Relaxed structures: CaCd on amorphous Al2O3

The learned potential PET-MAD made the oxide and the electrode by melting and quenching. DFT then relaxed the atoms toward forces of 0.1 eV/Å.

A periodic stack of oxide and electrode (Al58Ca19Cd18O87), relaxed in r2SCAN:
182
Lattice="10.5 0 0 0 10.5 0 0 0 26.5051" pbc="T T T"
Al 1.11 0.319 0.068
O 8.959 2.417 0.123
Al 2.561 6.148 0.105
O 6.471 6.602 0.382
Al 1.652 2.913 0.534
O 0.937 6.677 0.486
Al 4.886 1.239 0.621
O 3.435 2.308 0.586
O 9.141 5.741 0.587
Al 8.465 10.098 0.613
O 8.943 8.31 0.651
O 0.235 3.913 1.09
O 2.155 9.477 1.199
Al 5.225 5.621 1.265
Al 7.456 7.684 1.354
O 1.038 1.419 1.506
O 6.945 9.329 1.536
O 3.6 6.234 1.615
Al 0.031 5.531 1.83
Al 9.189 2.292 1.947
O 8.594 0.604 2.058
O 5.825 1.327 2.104
O 7.833 3.361 2.486
O 5.804 4.817 2.683
Al 6.957 0.041 2.85
O 7.354 6.873 2.874
Al 2.151 9.431 2.953
O 1.212 6.054 3.057
Al 7.699 5.052 3.181
Al 1.039 1.219 3.304
Al 6.398 2.564 3.3
O 9.432 5.49 3.306
Al 2.904 6.346 3.254
O 10.23 2.462 3.394
O 2.761 0.481 3.527
O 0.49 9.942 3.526
O 2.855 8.05 3.82
O 6.161 9.37 4.06
O 7.254 1.233 4.233
O 3.38 5.063 4.319
Al 6.758 7.692 4.3
O 5.145 3.017 4.426
Al 5.233 4.827 4.53
Al 0.121 6.115 4.508
O 7.176 4.612 4.828
O 5.437 6.647 4.797
Al 0.055 3.045 5.041
O 1.364 1.859 5.074
Al 0.2 9.429 5.209
Al 2.725 0.768 5.329
O 0.558 7.666 5.293
O 0.475 4.708 5.531
O 7.975 7.819 5.476
Al 5.455 9.963 5.601
O 4.444 0.876 5.706
Al 2.583 8.165 5.674
Al 7.988 1.178 5.853
O 1.858 9.782 5.886
O 9.094 2.667 5.963
O 9.306 10.228 5.976
Al 2.883 4.792 6.118
O 4.366 8.695 6.14
Al 4.929 2.633 6.198
Al 7.792 3.906 6.324
O 4.775 4.558 6.379
O 3.04 6.615 6.428
Al 4.82 6.987 6.425
O 6.73 2.462 6.694
Al 8.184 8.986 6.705
O 6.889 10.29 6.674
O 8.353 5.147 7.409
O 5.848 6.711 7.772
Ca 0.058 4.66 8.084
O 8.387 8.078 8.175
Al 7.529 6.485 8.295
Cd 3.163 2.247 8.473
Ca 6.216 1.144 8.68
Ca 4.77 4.926 8.752
Cd 1.987 9.794 9.794
Cd 8.541 2.942 10.066
Cd 1.855 6.868 10.201
Ca 9.272 8.381 10.187
Cd 7.257 5.572 10.906
Cd 3.797 1.016 11.221
Ca 5.168 8.173 11.248
Cd 5.742 3.132 11.346
Cd 7.588 0.435 11.515
Ca 2.657 4.065 11.48
Cd 10.231 5.074 11.599
Ca 0.225 1.402 11.803
Cd 8.163 3.474 13.043
Ca 1.639 8.199 13.313
Cd 2.72 1.803 13.893
Ca 8.103 6.737 13.89
Cd 8.78 9.999 14.044
Ca 5.824 0.843 14.076
Ca 5.093 4.669 14.211
Cd 4.953 7.845 14.407
Ca 0.554 4.237 14.746
Cd 7.646 3.198 15.82
Cd 10.155 8.037 15.917
Cd 3.527 9.872 15.916
Ca 0.566 0.639 15.975
Cd 7.647 0.675 17.01
Ca 2.357 6.809 17.179
Ca 6.305 8.346 17.243
Ca 4.303 2.249 17.539
Ca 9.058 5.635 17.782
Cd 0.484 2.972 18.01
O 7.332 4.908 18.834
Ca 9.587 9.394 18.85
O 5.399 7.119 18.944
O 4.287 4.514 19.038
Al 5.8 5.42 19.294
O 1.652 5.972 19.257
Ca 7.694 2.749 19.381
O 5.46 2.086 19.465
O 9.386 7.061 19.731
O 7.543 8.98 19.823
Al 6.596 0.029 19.89
Al 3.002 5.195 20.045
Al 0.405 6.48 20.388
Al 4.983 7.907 20.452
Al 4.768 3.205 20.602
Al 10.299 3.58 20.558
Al 8.009 7.594 20.756
O 5.003 9.68 20.793
O 3.599 6.766 20.884
O 5.761 4.631 21.126
O 7.356 0.889 21.233
O 3.099 3.77 21.177
O 8.924 3.059 21.473
O 0.203 5.086 21.539
O 6.343 7.2 21.453
O 1.062 7.639 21.557
O 4.732 2.032 22.022
Al 4.454 0.228 22.113
O 8.815 7.589 22.312
Al 8.191 1.826 22.425
Al 5.766 5.81 22.434
Al 2.621 7.037 22.383
O 2.722 0.697 22.572
Al 2.917 2.603 22.582
O 1.286 3.141 23.053
Al 10.477 7.636 23.071
O 3.211 8.571 23.198
Al 0.612 4.799 23.258
O 4.224 6.219 23.272
O 0.364 9.355 23.496
O 9.548 1.307 23.613
O 1.358 6.359 23.605
Al 2.057 9.899 23.58
O 5.272 0.257 23.71
Al 5.371 2.055 23.824
O 7.118 2.319 23.772
O 6.902 5.992 23.831
Al 7.763 7.672 23.808
O 3.868 3.026 24.077
O 7.948 9.451 24.063
Al 0.204 2.463 24.288
Al 4.341 7.629 24.29
Al 9.51 10.183 24.341
O 10.134 4.134 24.629
O 9.445 7.262 24.611
O 5.953 8.209 24.555
Al 6.287 9.925 24.937
O 2.226 10.087 25.308
Al 6.564 5.448 25.491
O 1.152 1.922 25.611
Al 7.412 2.297 25.635
O 7.588 4.112 25.72
O 5.554 2.268 25.769
Al 3.965 3.475 25.792
O 3.424 7.535 25.802
O 7.354 0.473 25.945
O 9.994 10.278 26.049
O 4.993 4.875 26.143
O 2.453 4.424 26.201
Al 9.309 4.153 26.261
Al 9.893 7.146 26.284
Al 3.296 9.22 26.411
O 4.795 10.119 26.367

A periodic stack of oxide and electrode (Al58Ca19Cd18O87), relaxed in r2SCAN:
182
Lattice="10.5 0 0 0 10.5 0 0 0 26.3831" pbc="T T T"
O 7.343 2.49 0.158
O 2.53 1.848 0.399
O 6.926 7.479 0.403
O 2.376 9.854 0.377
Al 8.411 1.192 0.729
Al 0.492 9.919 0.747
Al 2.255 7.798 0.773
O 5.27 3.529 1.038
Al 7.031 4.222 0.994
O 4.112 7.888 1.048
O 0.285 3.071 1.196
Al 1.438 4.591 1.283
O 0.668 8.31 1.58
O 2.156 6.299 1.748
Al 2.576 0.789 1.784
O 10.422 5.286 2.061
O 6.559 5.601 2.146
Al 7.31 7.181 2.181
O 0.958 0.423 2.291
O 8.691 0.87 2.36
Al 9.728 3.704 2.408
O 7.998 3.762 2.426
O 2.702 4.08 2.438
Al 4.235 3.296 2.452
Al 0.165 6.942 2.635
Al 4.491 8.079 2.769
O 3.828 1.541 2.875
O 6.237 8.363 3.012
O 8.889 7.248 3.058
Al 10.091 0.96 3.356
Al 2.61 5.612 3.468
Al 6.855 4.516 3.716
O 3.793 9.458 3.68
O 10.124 2.739 3.834
O 4.097 6.641 3.755
O 5.101 3.961 3.868
O 1.235 6.649 4.062
Al 4.4 0.703 4.355
O 6.168 0.361 4.636
Al 6.493 9.125 4.643
O 6.91 6.086 4.704
O 10.057 10.495 4.737
O 7.522 3.242 4.937
O 2.514 4.423 4.912
Al 8.633 6.852 4.915
O 9.386 5.246 5.048
Al 9.276 3.541 5.192
Al 5.257 6.516 5.168
O 7.952 8.585 5.334
Al 3.504 8.974 5.476
Al 6.746 1.823 5.639
Al 4.123 3.873 5.583
O 5.188 8.271 5.587
O 4.962 2.219 5.729
O 3.459 0.215 5.814
Al 1.087 6.832 5.821
O 10.061 7.658 5.885
Al 9.506 9.352 5.86
Al 1.502 3.882 6.321
O 4.623 5.404 6.325
O 2.484 7.834 6.258
O 10.378 2.992 6.51
O 2.935 3.034 6.929
O 7.827 1.506 6.976
O 1.208 5.495 7.026
Al 3.84 1.463 7.135
O 9.819 10.172 7.368
Al 9.595 1.447 7.5
Ca 3.478 6.573 8.013
Ca 10.032 5.056 8.601
Ca 6.862 1.493 9.132
Cd 6.389 4.751 9.155
Ca 0.178 9.346 9.198
Cd 3.471 10.411 9.355
Cd 0.165 1.992 9.942
Ca 3.351 3.187 9.882
Cd 7.869 7.208 9.869
Cd 8.469 3.672 11.274
Ca 5.251 8.734 11.428
Cd 2.835 6.209 11.624
Cd 0.77 4.074 11.908
Cd 5.358 1.517 12.203
Ca 2.127 0.477 12.264
Ca 5.944 5.277 12.302
Ca 10.034 7.085 12.425
Ca 8.597 0.453 12.627
Cd 7.275 7.749 14.201
Ca 2.951 3.674 14.312
Cd 0.499 9.486 14.434
Cd 6.242 3.043 14.583
Ca 9.355 4.108 14.623
Ca 3.199 7.688 14.738
Ca 5.768 10.484 14.999
Cd 2.857 0.422 15.436
Cd 5.905 5.68 15.585
Cd 8.637 9.703 15.972
Cd 10.199 7.067 16.073
Cd 7.829 1.877 16.81
Cd 1.246 4.67 17.091
Ca 0.487 1.293 17.325
Cd 3.697 6.116 17.415
Ca 4.909 2.991 17.568
Ca 6.212 8.262 17.711
Ca 8.883 4.592 18.345
Al 3.643 10.278 18.291
O 1.981 9.982 18.933
Ca 1.331 7.738 18.986
O 4.29 1.269 19.319
O 7.787 8.057 19.302
O 7.364 0.297 19.485
O 9.885 0.539 19.6
Al 8.466 1.764 19.594
O 4.881 9.355 19.633
O 4.774 3.755 19.736
Al 8.694 9.553 19.833
O 1.734 1.956 19.935
Al 5.706 0.405 20.058
Al 1.065 0.305 20.173
Al 3.477 2.612 20.288
O 9.828 3.948 20.289
O 5.531 6.707 20.36
Al 7.337 6.811 20.395
O 10.176 8.524 20.426
O 7.395 4.997 20.553
Al 0.894 3.34 20.683
Al 5.574 4.933 20.676
Al 4.463 8.072 20.785
O 2.419 4.198 20.879
O 2.724 7.966 20.97
O 8.306 2.196 21.426
O 5.964 0.955 21.686
Al 8.581 4.013 21.703
O 8.283 9.737 21.682
O 1.226 10.37 21.916
O 7.975 7.218 21.968
Al 9.368 8.337 21.994
O 3.849 2.49 22.101
Al 1.726 8.638 22.258
O 0.74 2.6 22.354
Al 3.357 4.178 22.36
O 4.953 4.962 22.382
O 5.303 8.528 22.378
Al 7.768 0.791 22.465
O 9.811 4.812 22.824
O 0.24 7.942 23.018
Al 5.094 1.632 23.122
Al 6.843 7.944 23.134
Al 0.579 1.026 23.161
O 7.531 4.167 23.303
Al 0.657 3.945 23.493
O 9.396 0.565 23.584
O 2.251 4.793 23.578
O 2.686 8.562 23.669
Al 4.238 9.181 23.66
O 3.983 0.41 23.902
O 6.643 0.775 23.95
Al 5.957 4.803 23.929
O 6.533 6.553 24.181
O 8.055 8.579 24.294
O 5.248 3.122 24.424
Al 8.876 4.59 24.489
O 1.535 1.319 24.618
Al 0.301 7.526 24.766
O 10.209 3.4 24.889
O 9.501 6.334 25.008
Al 9.048 10.027 25.007
O 5.29 8.821 25.057
Al 2.732 5.501 25.183
O 4.434 5.888 25.353
Al 7.856 6.87 25.389
Al 6.179 10.346 25.395
Al 3.05 0.705 25.482
O 1.793 6.992 25.581
O 10.374 9.012 25.602
O 7.613 4.993 25.851
Al 0.822 2.402 26.03
O 1.919 4.25 26.036
Al 5.616 2.467 26.052
Al 5.208 7.324 26.09
O 4.93 0.851 26.189
O 7.721 10.312 26.211
O 10.043 0.842 26.338

A periodic stack of oxide and electrode (Al58Ca19Cd18O87), relaxed in r2SCAN:
182
Lattice="10.5 0 0 0 10.5 0 0 0 27.0322" pbc="T T T"
O 8.476 8.533 0.089
O 6.383 0.282 0.259
O 0.843 1.219 0.42
O 8.481 2.34 0.545
O 5.857 7.642 0.473
Al 6.61 6.085 0.641
Al 6.825 9.073 0.7
Al 9.549 7.304 0.801
Al 2.512 1.408 1.122
Al 3.579 6.273 1.211
O 5.089 5.188 1.296
Al 10.018 1.993 1.364
Al 2.041 8.898 1.451
Al 7.311 1.192 1.623
O 8.105 6.486 1.696
O 0.572 7.84 1.68
O 3.159 2.848 1.881
O 6.089 2.38 2.059
Al 4.837 3.54 2.194
O 2.329 5.402 2.221
O 3.328 7.847 2.197
O 2.381 10.493 2.212
O 7.102 9.721 2.335
O 0.403 3.121 2.422
O 8.971 1.03 2.457
Al 1.159 6.554 2.877
Al 2.278 3.666 3.205
O 10.165 5.733 3.166
Al 8.482 6.133 3.368
O 4.149 4.115 3.744
Al 10.09 3.92 3.829
Al 2.006 0.309 3.946
Al 3.614 8.043 4.017
Al 7.074 9.112 3.955
Al 9.407 0.725 4.121
O 8.3 4.55 4.192
O 1.715 7.502 4.25
O 2.55 1.947 4.336
O 8.111 7.577 4.343
O 5.504 8.345 4.299
O 0.383 10.363 4.261
O 1.229 4.327 4.565
O 3.187 9.688 4.704
O 7.784 0.132 4.842
O 9.8 2.352 4.775
Al 4.414 4.938 5.245
O 3.938 6.654 5.203
O 5.389 2.008 5.618
Al 3.675 2.179 5.691
O 6.044 5.406 5.776
Al 5.484 7.375 5.843
Al 7.606 4.497 5.867
Al 1.084 7.572 5.879
Al 6.895 1.28 6.019
Al 8.482 7.35 6.13
O 3.323 3.899 6.263
Al 1.603 4.459 6.279
O 9.975 8.233 6.298
Al 9.708 2.343 6.534
O 7.92 2.781 6.47
Al 3.276 9.803 6.482
O 8.668 5.683 6.664
O 6.959 7.987 6.693
O 1.368 6.113 6.847
O 4.584 8.688 6.918
O 1.792 8.909 6.881
O 3.215 0.998 6.993
O 0.441 3.451 7.181
O 10.061 0.761 7.253
O 6.662 0.282 7.472
Al 0.087 9.512 7.514
Al 6.13 9.086 7.885
Ca 2.741 7.292 8.516
Ca 10.019 5.373 8.587
Ca 4.97 1.425 8.725
Ca 1.332 1.773 8.717
Ca 8.376 0.287 9.228
Cd 0.238 8.639 9.998
Cd 5.22 8.48 10.224
Ca 5.41 5.254 10.341
Cd 7.203 2.711 10.684
Cd 2.205 4.595 10.74
Cd 2.765 10.216 10.754
Cd 10.023 2.978 11.114
Cd 8.371 7.84 11.215
Ca 2.558 7.402 12.149
Cd 2.481 2.152 12.21
Ca 5.653 0.283 12.411
Cd 8.003 5.099 12.456
Ca 10.297 10.467 12.631
Cd 5.926 7.305 12.712
Cd 8.09 2.28 13.523
Ca 4.897 4.073 13.985
Ca 0.73 4.086 14.282
Ca 8.517 7.596 14.604
Ca 2.58 0.486 14.878
Cd 1.417 7.512 15.093
Cd 8.059 4.434 15.336
Ca 4.76 8.014 15.463
Cd 5.881 0.941 15.589
Ca 8.94 1.623 16.714
Cd 4.221 3.127 17.04
Cd 9.88 5.911 17.076
Cd 7.28 9.046 17.256
Cd 1.618 2.045 17.408
Ca 0.254 9.139 17.441
Ca 2.588 5.882 17.878
Ca 6.569 5.675 17.953
Ca 4.08 10.465 18.256
O 9.045 1.349 18.931
Al 8.393 10.182 19.442
O 10.231 9.449 19.806
O 2.56 9.704 19.91
Al 8.126 2.314 20.042
O 6.884 3.627 20.05
O 6.796 6.203 20.136
O 3.045 6.614 20.072
O 4.72 1.457 20.295
O 5.165 8.979 20.365
O 1.23 1.812 20.513
Al 1.055 10.463 20.457
O 7.341 0.786 20.603
O 3.594 3.746 20.649
O 9.532 6.248 20.589
Al 3.412 8.302 20.578
Al 3.01 2.021 20.693
Al 5.325 3.169 20.704
Al 6.533 7.809 20.75
O 9.2 3.501 20.839
Al 8.101 5.106 20.769
Al 9.655 8.005 20.784
O 8.037 8.725 20.766
Al 5.757 0.126 20.966
Al 2.796 5.271 21.215
Al 0.341 3.165 21.347
O 1.095 4.795 21.568
O 0.949 10.189 22.194
Al 10.221 5.915 22.338
O 0.169 7.681 22.266
O 3.13 8.141 22.312
O 3.05 1.516 22.451
O 5.486 3.064 22.487
O 8.251 5.514 22.547
O 6.068 7.584 22.494
O 5.435 0.126 22.644
O 3.735 5.538 22.704
O 0.422 2.531 22.988
Al 1.504 8.62 23.115
Al 4.43 7.139 23.245
Al 1.554 0.969 23.3
Al 4.614 1.641 23.376
Al 7.161 6.535 23.512
Al 4.827 4.364 23.56
O 0.027 5.341 24.059
O 5.725 5.735 24.154
Al 5.587 9.686 24.173
O 3.932 3.118 24.401
O 2.051 9.897 24.364
Al 0.288 3.508 24.493
O 1.769 7.38 24.51
O 4.437 8.33 24.617
O 8.407 7.079 24.67
O 7.144 9.418 24.756
O 4.844 0.633 24.865
O 1.405 1.712 25.005
O 9.221 3.692 25.303
Al 8.627 8.823 25.331
O 10.064 9.782 25.332
Al 9.11 5.561 25.387
Al 2.875 8.367 25.511
Al 2.734 2.781 25.595
O 1.66 4.203 25.595
Al 1.395 6.025 25.628
Al 1.017 0.052 25.86
O 6.27 2.776 25.901
Al 5.365 1.396 26.344
Al 7.801 3.367 26.333
O 7.627 5.167 26.52
O 10.302 6.289 26.547
O 2.812 6.726 26.674
O 3.581 1.728 26.768
O 2.177 9.407 26.809

A periodic stack of oxide and electrode (Al58Ca19Cd18O87), relaxed in r2SCAN:
182
Lattice="10.5 0 0 0 10.5 0 0 0 26.5384" pbc="T T T"
Al 2.152 3.842 0.09
O 8.982 5.613 0.071
O 8.107 0.271 0.339
O 7.865 2.953 0.29
Al 4.912 4.799 0.407
Al 7.659 6.822 0.685
O 3.195 5.041 0.791
O 5.91 6.209 0.779
O 3.821 8.23 1.014
O 4.536 0.509 1.071
O 5.247 3.122 1.088
Al 2.196 7.352 1.209
O 0.731 6.186 1.325
Al 2.965 9.934 1.269
Al 0.648 1.861 1.544
O 1.291 3.486 1.606
O 6.991 8.339 1.604
Al 6.869 2.984 1.852
O 1.562 8.912 1.932
O 2.119 0.973 2.044
Al 5.324 7.726 1.979
Al 8.451 0.435 2.051
O 8.482 6.541 2.284
O 6.912 1.26 2.492
O 9.716 1.634 2.53
O 9.319 9.515 2.488
Al 2.099 4.873 2.56
Al 5.337 0.439 2.671
Al 10.119 6.103 2.739
O 2.796 6.52 2.795
Al 8.245 8.213 2.908
O 7.067 4.244 2.962
O 5.145 9.254 3.083
Al 2.766 2.047 3.361
O 3.236 3.772 3.428
Al 0.633 8.948 3.511
O 5.524 6.808 3.623
O 0.612 5.024 3.736
O 4.296 1.294 3.817
O 10.028 7.533 3.837
Al 10.153 1.296 4.236
Al 6.643 5.42 4.188
O 1.285 2.027 4.342
Al 3.231 7.058 4.425
O 7.592 8.422 4.542
O 1.998 8.36 4.572
Al 5.754 8.618 4.683
O 0.177 10.18 4.666
O 8.584 0.977 4.998
Al 3.86 4.169 5.096
O 5.586 4.453 5.308
O 7.912 5.976 5.334
Al 9.009 7.366 5.349
O 2.749 5.556 5.367
Al 0.967 5.079 5.523
O 4.242 8.095 5.524
O 5.801 10.262 5.465
Al 4.506 1.147 5.653
O 3.413 2.687 5.909
Al 2.767 9.067 6.024
O 2.952 0.319 6.14
Al 7.173 0.729 6.063
Al 1.765 1.945 6.119
Al 9.611 10.341 6.238
O 10.426 6.279 6.303
O 5.968 1.98 6.364
O 0.807 3.585 6.445
O 9.653 8.582 6.522
O 0.183 1.226 6.723
Al 6.498 3.612 6.755
O 8.323 3.418 6.868
O 8.201 0.156 7.348
Al 9.925 2.788 7.449
O 1.998 8.296 7.391
Al 0.361 7.632 7.489
Ca 8.45 5.552 7.688
Cd 5.142 5.246 8.572
Cd 6.382 7.632 9.275
Ca 2.973 7.661 9.365
Ca 8.292 10.468 9.531
Cd 0.754 1.893 9.794
Cd 6.371 3.09 9.881
Cd 2.844 4.041 9.881
Cd 10.133 7.283 10.045
Cd 0.852 9.75 11.101
Cd 5.524 9.527 11.191
Ca 9.483 4.098 11.251
Cd 7.96 7.207 11.756
Ca 3.286 1.439 11.901
Cd 6.798 1.515 12.165
Ca 5.191 5.809 12.188
Cd 2.242 4.79 12.609
Cd 3.166 8.607 12.587
Ca 0.195 7.339 13.342
Ca 9.811 0.649 13.462
Cd 0.354 3.56 14.373
Ca 6.042 9.746 14.357
Cd 7.516 6.769 14.626
Ca 7.563 3.392 14.688
Cd 2.394 10.421 14.868
Ca 3.299 6.904 15.273
Ca 3.497 3.075 15.392
Cd 8.898 8.883 16.251
Cd 5.685 5.298 16.458
Ca 10.058 5.639 16.719
Cd 1.249 8.675 17.08
Ca 0.27 1.326 17.166
Ca 3.995 9.924 17.79
Ca 6.705 2.994 18.366
Ca 3.166 5.441 18.754
O 9.652 6.119 18.885
Ca 6.896 6.64 19.003
Al 9.951 7.898 19.014
Ca 7.841 10.355 19.36
O 0.06 0.858 19.52
Al 1.441 10.22 19.767
O 7.557 4.533 19.954
O 8.472 8.213 19.988
O 3.316 10.457 19.978
Al 4.902 0.954 20.225
Al 9.214 5.04 20.162
O 0.757 8.535 20.164
O 8.018 2.033 20.298
O 10.311 3.626 20.389
O 5.422 2.812 20.465
O 2.703 3.432 20.462
Al 9.731 1.965 20.553
O 4.357 5.537 20.821
O 6.079 7.684 20.888
O 1.39 5.935 20.955
Al 1.329 4.181 21.098
Al 4.2 3.857 21.203
Al 7.032 3.278 21.258
Al 1.728 7.613 21.269
O 3.402 8.114 21.416
Al 7.572 8.313 21.518
O 9.325 5.83 21.749
Al 4.763 6.966 21.733
O 1.61 10.421 21.73
O 7.639 10.01 21.75
Al 3.317 9.888 21.892
O 4.531 0.688 22.066
O 9.708 1.328 22.253
O 6.978 4.595 22.514
O 6.837 2.052 22.735
Al 0.313 6.001 22.74
Al 8.052 0.792 22.792
O 0.931 4.308 22.806
O 4.543 3.509 22.905
Al 0.631 0.588 22.985
O 1.16 7.549 22.973
O 7.674 7.486 23.082
Al 5.154 1.858 23.241
Al 8.217 5.776 23.172
O 5.165 6.547 23.483
O 3.244 9.298 23.699
Al 5.612 4.767 23.809
O 1.228 1.932 24.001
Al 0.375 3.475 24.228
O 9.811 5.882 24.208
Al 1.674 8.54 24.41
O 0.703 10.039 24.404
O 8.219 0.405 24.518
Al 6.533 7.407 24.47
O 9.199 3.115 24.745
O 7.169 5.455 24.742
O 4.857 1.148 24.871
O 5.843 9.098 24.973
Al 4.264 9.921 24.995
O 4.991 4.131 25.339
Al 1.537 0.911 25.463
O 0.985 4.49 25.548
Al 8.244 4.324 25.709
O 7.817 7.891 25.735
Al 7.5 9.64 25.656
Al 8.814 1.611 25.838
O 1.413 7.422 25.802
Al 0.133 6.073 25.964
O 2.722 10.141 26.012
O 2.746 2.274 26.156
O 0.097 1.418 26.457
Al 4.482 1.965 26.468

A periodic stack of oxide and electrode (Al58Ca19Cd18O87), relaxed in r2SCAN:
182
Lattice="10.5 0 0 0 10.5 0 0 0 26.1339" pbc="T T T"
O 9.918 10.113 0.01
O 7.45 8.38 0.214
Al 9.831 3.251 0.421
O 1.696 5.861 0.572
O 6.921 5.578 0.677
Al 0.061 6.282 0.734
O 4.16 1.662 1.129
O 1.138 3.112 1.103
O 3.972 4.532 1.112
O 8.989 1.887 1.32
O 6.422 3.163 1.398
O 9.725 4.821 1.406
O 2.326 9.412 1.412
Al 4.809 10.404 1.48
O 6.583 0.234 1.613
Al 9.821 0.324 1.626
Al 4.716 3.12 1.928
Al 2.617 5.344 1.934
O 5.374 8.578 1.932
Al 7.127 8.962 1.886
Al 7.329 1.79 1.953
O 0.068 7.609 2.007
O 0.79 0.896 2.292
Al 7.014 5.754 2.426
Al 1.688 8.165 2.459
O 2.953 6.964 2.662
O 7.756 7.371 2.702
O 8.712 9.768 2.694
Al 1.301 2.681 2.844
Al 2.266 0.166 2.977
Al 9.541 4.495 3.146
Al 4.592 7.51 3.068
O 4.041 10.463 3.107
O 5.486 5.991 3.272
Al 9.365 7.623 3.347
O 2.031 4.418 3.376
O 7.801 4.45 3.378
O 4.899 3.303 3.626
O 7.553 1.817 3.724
O 10.306 3.038 3.76
O 2.313 1.716 3.924
O 9.874 5.974 3.934
O 1.45 9.279 3.865
Al 7.987 0.148 4.243
Al 4.998 4.755 4.522
O 4.424 8.3 4.628
O 6.493 10.021 4.711
Al 4.769 10.052 4.67
Al 7.384 3.32 4.761
O 9.589 0.333 5.003
O 9.753 8.107 5.037
Al 2.237 4.82 5.222
Al 10.021 2.06 5.269
O 3.746 5.777 5.262
Al 0.312 9.499 5.268
Al 2.565 1.789 5.675
O 6.293 4.42 5.671
Al 9.943 6.375 5.664
O 3.548 0.234 5.821
O 8.684 2.968 5.887
O 3.044 3.439 6.006
Al 4.344 7.261 6.032
O 1.027 5.754 6.133
O 0.889 1.817 6.301
O 8.629 5.803 6.606
O 5.861 7.022 6.799
O 1.096 9.507 6.808
Al 6.902 5.637 7.032
O 3.35 8.006 7.245
Al 2.847 9.738 7.255
Ca 4.189 3.547 8.014
Ca 9.164 3.939 7.952
Ca 0.448 0.692 8.328
Ca 1.623 6.825 8.335
Ca 5.153 7.812 8.922
Cd 6.779 1.69 9.208
Cd 3.736 0.628 9.298
Cd 6.53 4.829 9.643
Cd 1.474 3.425 10.29
Cd 3.644 5.439 10.66
Cd 9.94 5.621 10.663
Cd 8.63 10.234 10.904
Cd 7.64 7.435 10.972
Cd 5.644 10.116 11.277
Cd 2.515 7.843 11.64
Ca 4.684 2.676 11.717
Ca 8.805 2.793 11.675
Ca 1.435 0.479 11.873
Cd 10.218 8.043 12.343
Ca 5.237 6.394 13.285
Ca 1.402 5.046 13.418
Cd 8.443 5.714 13.432
Cd 4.051 9.611 13.678
Ca 7.448 9.642 13.888
Cd 10.428 2.078 14.508
Ca 0.914 9.282 14.946
Ca 3.279 1.73 15.359
Ca 7.137 3.323 15.414
Cd 3.819 4.887 16.125
Cd 1.426 6.509 16.535
Ca 8.678 6.831 16.471
Cd 8.903 0.435 16.6
Ca 4.097 8.2 16.806
Cd 5.96 0.456 16.946
Ca 0.326 3.592 17.587
Al 7.743 3.852 18.677
Ca 4.708 3 18.768
Ca 0.757 9.413 18.869
Al 2.689 5.864 18.985
O 3.695 8.463 19.042
O 2.773 4.043 19.288
O 6.271 4.522 19.467
Al 5.271 9.2 19.481
O 6.356 7.53 19.642
O 6.895 10.001 19.709
O 8.07 2.415 19.755
O 0.212 3.166 19.809
O 9.491 8.271 19.804
O 1.608 7.073 19.998
Al 7.795 8.512 20.106
Al 5.727 5.972 20.232
O 0.273 0.634 20.301
Al 7.044 1.117 20.422
Al 1.791 3.298 20.491
O 3.941 6.12 20.513
Al 9.604 1.943 20.642
Al 10.453 7.08 20.694
Al 3.156 8.05 20.732
O 5.426 1.685 20.836
O 9.566 5.624 20.76
O 4.658 9.261 21.209
O 1.99 9.341 21.321
O 2.503 1.875 21.364
O 8.438 0.661 21.461
Al 1.386 0.458 21.593
O 1.649 4.578 21.754
Al 10.342 4.574 21.86
O 7.632 8.427 21.879
Al 4.169 2.085 21.999
O 6.172 5.855 22.018
O 9.929 2.872 22.196
Al 3.158 5.422 22.2
O 4.395 3.844 22.267
O 2.893 7.328 22.431
O 0.13 7.448 22.524
Al 8.29 9.948 22.732
Al 6.593 7.375 22.821
Al 5.071 9.891 22.807
Al 1.478 8.584 22.922
Al 5.993 4.314 22.953
O 7.311 3.127 23.06
O 6.661 0.016 23.248
O 0.736 10.402 23.18
O 4.247 0.927 23.383
O 9.671 5.04 23.471
O 5.204 8.241 23.537
Al 9.149 3.259 23.786
Al 9.393 6.806 23.764
Al 7.128 1.563 23.933
O 9.041 8.9 23.915
O 3.269 5.584 23.991
O 8.842 1.18 24.084
O 7.513 6.754 24.185
Al 3.723 7.342 24.178
Al 0.005 0.686 24.645
O 2.383 8.554 24.557
O 5.695 4.541 24.709
O 0.178 2.628 24.971
O 3.369 3.031 25.126
Al 4.434 1.507 25.301
O 6.128 2.033 25.257
Al 4.046 4.871 25.404
O 1.728 0.748 25.468
O 8.459 3.62 25.454
O 9.861 7.112 25.507
O 4.712 6.771 25.616
Al 9.015 8.695 25.606
Al 1.824 2.497 25.729
Al 6.499 6.915 25.709
Al 2.599 9.762 25.833
O 4.306 10.228 25.843
Al 6.796 3.86 25.93
